Relaxed structures: Au2SeCl2

The amount of Bi in Au2SeCl2 was varied, by putting it in place of one Se atom in cells of 30 and 20 atoms. In each cell the atoms and the lattice relaxed.

Au2SeCl2 (P-1), relaxed in r2SCAN+D3(BJ) (our DFT code):
{"group": "P-1", "cell": {"a": 3.664, "b": 7.231, "c": 9.149, "alpha": 92.17, "beta": 101.28, "gamma": 100.0}, "sites": [["Au", "2i", 0.2266, 0.2503, 0.993], ["Au", "2i", 0.4213, 0.6373, 0.3422], ["Cl", "2i", 0.0805, 0.7685, 0.5018], ["Cl", "2i", 0.2517, 0.0295, 0.1781], ["Se", "2i", 0.229, 0.5017, 0.8238]]}

Au2SeCl2 (P-1), relaxed in rVV10 (our DFT code):
{"group": "P-1", "cell": {"a": 3.758, "b": 7.345, "c": 9.062, "alpha": 92.59, "beta": 101.18, "gamma": 99.45}, "sites": [["Au", "2i", 0.2322, 0.2491, 0.9944], ["Au", "2i", 0.4223, 0.6409, 0.3523], ["Cl", "2i", 0.0813, 0.7756, 0.515], ["Cl", "2i", 0.2565, 0.0255, 0.1816], ["Se", "2i", 0.2292, 0.4998, 0.8194]]}

Au2SeCl2 (P-1), relaxed in r2SCAN+D3(BJ)-ATM (our DFT code):
{"group": "P-1", "cell": {"a": 3.67, "b": 7.262, "c": 9.216, "alpha": 92.12, "beta": 101.25, "gamma": 100.25}, "sites": [["Au", "2i", 0.226, 0.2505, 0.993], ["Au", "2i", 0.4202, 0.6374, 0.34], ["Cl", "2i", 0.0801, 0.7669, 0.4989], ["Cl", "2i", 0.2496, 0.0309, 0.177], ["Se", "2i", 0.2305, 0.5008, 0.8247]]}

Au2SeCl2 (P-1), relaxed in SCAN+rVV10 (VASP):
{"group": "P-1", "cell": {"a": 3.635, "b": 7.218, "c": 9.141, "alpha": 91.39, "beta": 101.34, "gamma": 100.07}, "sites": [["Au", "2i", 0.2238, 0.2538, 0.994], ["Au", "2i", 0.422, 0.638, 0.3398], ["Cl", "2i", 0.0852, 0.769, 0.4982], ["Cl", "2i", 0.2395, 0.0365, 0.18], ["Se", "2i", 0.228, 0.5003, 0.8225]]}

Au2SeCl2 (P-1), relaxed in HSE06+D3(BJ) (our DFT code):
{"group": "P-1", "cell": {"a": 3.623, "b": 7.211, "c": 8.989, "alpha": 92.87, "beta": 101.01, "gamma": 99.41}, "sites": [["Au", "2i", 0.2225, 0.2482, 0.9929], ["Au", "2i", 0.418, 0.6418, 0.3438], ["Cl", "2i", 0.0671, 0.7695, 0.5053], ["Cl", "2i", 0.2555, 0.0335, 0.1812], ["Se", "2i", 0.2248, 0.4997, 0.8239]]}

Bi substituting for Se in Au2SeCl2 (P-1), 16.7% Bi, relaxed in r2SCAN+D3(BJ) (our DFT code):
30
Lattice="5.0432 7.0882 0.0932 6.2487 -7.301 0.1511 5.5769 -0.8177 -8.6057" pbc="T T T"
Au 8.712 0.871 -8.494
Au 13.735 -2.782 -8.367
Au 12.513 0.817 -8.379
Au 11.305 -6.402 -8.278
Se 11.021 -4.246 -7.171
Cl 6.359 -0.958 -6.988
Cl 10.155 -0.63 -7.039
Se 8.774 2.797 -6.959
Se 12.44 2.787 -6.967
Cl 13.879 -1.139 -6.7
Au 9.386 -5.137 -5.586
Au 6.968 2.082 -5.551
Au 10.724 1.974 -5.406
Cl 8.076 -2.079 -4.293
Cl 11.499 -2.096 -4.327
Cl 5.145 1.301 -4.309
Cl 7.749 -5.961 -4.102
Cl 9.283 4.874 -4.053
Cl 9.213 1.129 -3.808
Au 7.213 4.173 -3.042
Au 6.19 -3.01 -2.872
Au 9.835 -2.943 -2.875
Se 5.388 3.426 -1.585
Cl 3.186 -0.17 -1.458
Se 8.074 -3.796 -1.368
Bi 9.144 2.899 -1.416
Cl 7.008 -0.151 -1.327
Cl 10.818 -0.227 -1.232
Au 4.256 -1.835 -0.024
Au 5.605 5.243 0.046

Bi substituting for Se in Au2SeCl2 (P-1), 16.7% Bi, relaxed in rVV10 (our DFT code):
30
Lattice="5.1199 7.1529 0.1343 6.4717 -7.4576 0.1291 5.7137 -0.913 -8.5296" pbc="T T T"
Au 8.887 0.775 -8.423
Au 14.097 -2.959 -8.295
Au 12.784 0.676 -8.301
Au 11.62 -6.625 -8.236
Se 11.352 -4.444 -7.053
Cl 6.534 -1.028 -6.878
Cl 10.428 -0.696 -6.939
Se 8.937 2.75 -6.868
Se 12.735 2.691 -6.846
Cl 14.257 -1.252 -6.625
Au 9.675 -5.345 -5.445
Au 7.12 2.007 -5.401
Au 10.983 1.888 -5.251
Cl 8.328 -2.157 -4.365
Cl 11.839 -2.193 -4.385
Cl 5.3 1.188 -4.111
Cl 9.478 4.922 -4.098
Cl 8.013 -6.193 -3.95
Cl 9.405 0.992 -3.677
Au 7.375 4.196 -3.065
Au 6.365 -3.096 -2.964
Au 10.124 -3.059 -2.927
Se 5.506 3.436 -1.576
Cl 3.252 -0.23 -1.46
Se 8.297 -3.92 -1.41
Bi 9.347 2.881 -1.408
Cl 7.149 -0.264 -1.333
Cl 11.094 -0.363 -1.214
Au 4.402 -1.889 0.012
Au 5.732 5.285 0.102

Bi substituting for Se in Au2SeCl2 (P-1), 16.7% Bi, relaxed in r2SCAN+D3(BJ)-ATM (our DFT code):
30
Lattice="5.0689 7.1245 0.0923 6.2411 -7.3103 0.1531 5.5846 -0.8053 -8.6665" pbc="T T T"
Au 8.733 0.892 -8.556
Au 13.753 -2.759 -8.424
Au 12.544 0.855 -8.44
Au 11.307 -6.395 -8.339
Se 11.021 -4.239 -7.23
Cl 6.36 -0.955 -7.05
Cl 10.165 -0.617 -7.097
Se 8.792 2.816 -7.017
Se 12.458 2.821 -7.025
Cl 13.892 -1.126 -6.749
Au 9.382 -5.126 -5.645
Au 6.983 2.107 -5.611
Au 10.742 2.007 -5.461
Cl 5.155 1.341 -4.365
Cl 8.08 -2.07 -4.297
Cl 11.506 -2.081 -4.338
Cl 7.747 -5.945 -4.154
Cl 9.311 4.903 -4.059
Cl 9.24 1.176 -3.846
Au 7.237 4.209 -3.046
Au 6.197 -3.005 -2.871
Au 9.845 -2.925 -2.881
Se 5.41 3.46 -1.595
Cl 3.197 -0.163 -1.458
Se 8.088 -3.782 -1.37
Bi 9.174 2.934 -1.424
Cl 7.036 -0.125 -1.324
Cl 10.84 -0.192 -1.236
Au 4.255 -1.837 -0.024
Au 5.622 5.273 0.042

Bi substituting for Se in Au2SeCl2 (P-1), 16.7% Bi, relaxed in SCAN+rVV10 (VASP):
30
Lattice="5.0407 7.0896 0.0429 6.1423 -7.2301 0.1549 5.5559 -0.7432 -8.6543" pbc="T T T"
Au 8.731 0.99 -8.522
Au 12.459 0.962 -8.486
Au 11.199 -6.242 -8.339
Se 10.966 -4.16 -7.143
Cl 6.263 -0.923 -7.043
Cl 10.047 -0.628 -6.993
Se 8.744 2.898 -7.039
Se 12.386 2.873 -7.047
Cl 13.708 -1.069 -6.834
Au 9.314 -5.065 -5.626
Au 6.98 2.125 -5.631
Au 10.687 2.049 -5.52
Cl 5.2 1.316 -4.369
Cl 7.947 -1.986 -4.32
Cl 11.365 -2.006 -4.336
Cl 7.719 -5.919 -4.151
Cl 9.172 4.964 -4.137
Cl 9.174 1.193 -3.974
Au 7.159 4.22 -3.079
Au 6.102 -2.923 -2.927
Au 9.701 -2.858 -2.904
Se 5.364 3.456 -1.634
Se 7.948 -3.737 -1.441
Cl 3.211 -0.116 -1.394
Cl 6.928 -0.034 -1.395
Bi 9.114 3.062 -1.447
Cl 10.725 -0.105 -1.293
Au 5.559 5.238 -0.01
Au 4.229 -1.802 0.075
Au 8.023 -1.94 0.154

Bi substituting for Se in Au2SeCl2 (P-1), 25% Bi, relaxed in r2SCAN+D3(BJ) (our DFT code):
20
Lattice="7.5811 -0.2077 0.1766 2.5667 -7.2482 0.1011 1.8145 -0.7286 -8.6282" pbc="T T T"
Au 3.781 -6.301 -8.462
Au 7.605 -6.272 -8.318
Se 3.571 -4.19 -7.239
Cl 5.377 -7.724 -7
Se 7.56 -4.348 -6.854
Cl 6.567 -1.039 -6.905
Au 9.516 -5.224 -5.43
Au 5.765 -5.075 -5.405
Cl 4.137 -1.96 -4.523
Cl 3.891 -5.869 -4.22
Cl 8 -2.273 -4.062
Cl 8.012 -6.082 -3.821
Au 5.923 -3.013 -3.024
Au 2.352 -2.836 -2.988
Se 4.116 -3.747 -1.548
Bi 7.884 -4.268 -1.389
Cl 5.86 -7.265 -1.317
Cl 7.106 -0.399 -1.275
Au 4.398 -1.974 0.095
Au 8.201 -1.988 0.183

Bi substituting for Se in Au2SeCl2 (P-1), 25% Bi, relaxed in rVV10 (our DFT code):
20
Lattice="7.7668 -0.2818 0.19 2.6979 -7.3739 0.067 1.8484 -0.8025 -8.6092" pbc="T T T"
Au 11.666 -6.751 -8.285
Au 7.789 -6.487 -8.33
Se 3.702 -4.319 -7.2
Cl 5.534 -7.885 -6.965
Cl 6.727 -1.12 -6.88
Se 7.777 -4.53 -6.819
Au 9.788 -5.443 -5.354
Au 5.945 -5.263 -5.33
Cl 4.298 -2.019 -4.621
Cl 4.03 -6.06 -4.126
Cl 8.249 -2.347 -4.143
Cl 8.24 -6.337 -3.735
Au 6.118 -3.103 -3.097
Au 2.451 -2.888 -3.07
Se 4.252 -3.837 -1.593
Cl 5.996 -7.446 -1.372
Bi 8.113 -4.416 -1.431
Cl 7.265 -0.495 -1.274
Au 0.666 -1.807 0.013
Au 4.525 -2.031 0.09

Bi substituting for Se in Au2SeCl2 (P-1), 25% Bi, relaxed in r2SCAN+D3(BJ)-ATM (our DFT code):
20
Lattice="7.595 -0.1931 0.1737 2.5568 -7.2654 0.1037 1.821 -0.7233 -8.6786" pbc="T T T"
Au 3.782 -6.31 -8.511
Au 7.619 -6.27 -8.369
Se 3.565 -4.198 -7.287
Cl 5.378 -7.743 -7.051
Cl 6.577 -1.039 -6.952
Se 7.564 -4.349 -6.9
Au 9.523 -5.215 -5.477
Au 5.766 -5.077 -5.454
Cl 4.133 -1.961 -4.529
Cl 3.891 -5.861 -4.264
Cl 8.004 -2.274 -4.069
Cl 8.023 -6.063 -3.859
Au 5.927 -3.01 -3.028
Au 2.35 -2.84 -2.991
Se 4.119 -3.745 -1.552
Bi 7.896 -4.261 -1.395
Cl 5.874 -7.265 -1.319
Cl 7.125 -0.382 -1.278
Au 4.403 -1.973 0.093
Au 8.208 -1.982 0.181

Bi substituting for Se in Au2SeCl2 (P-1), 25% Bi, relaxed in SCAN+rVV10 (VASP):
20
Lattice="7.5144 -0.1304 0.1714 2.4708 -7.2122 0.1123 1.7984 -0.6937 -8.6437" pbc="T T T"
Au 3.709 -6.207 -8.449
Au 9.892 -2.603 -8.41
Au 7.507 -6.145 -8.345
Se 3.529 -4.134 -7.206
Cl 5.156 -7.708 -6.951
Se 7.466 -4.276 -6.863
Cl 6.406 -1.025 -6.935
Au 9.411 -5.129 -5.454
Au 5.7 -5.015 -5.427
Cl 4.066 -1.889 -4.507
Cl 3.857 -5.814 -4.229
Cl 7.893 -2.168 -4.092
Cl 7.926 -6.026 -3.89
Au 5.857 -2.939 -3.029
Au 2.312 -2.798 -3.008
Se 4.069 -3.685 -1.58
Bi 7.827 -4.11 -1.376
Cl 5.712 -7.133 -1.327
Cl 7.034 -0.302 -1.234
Au 4.307 -1.953 0.066
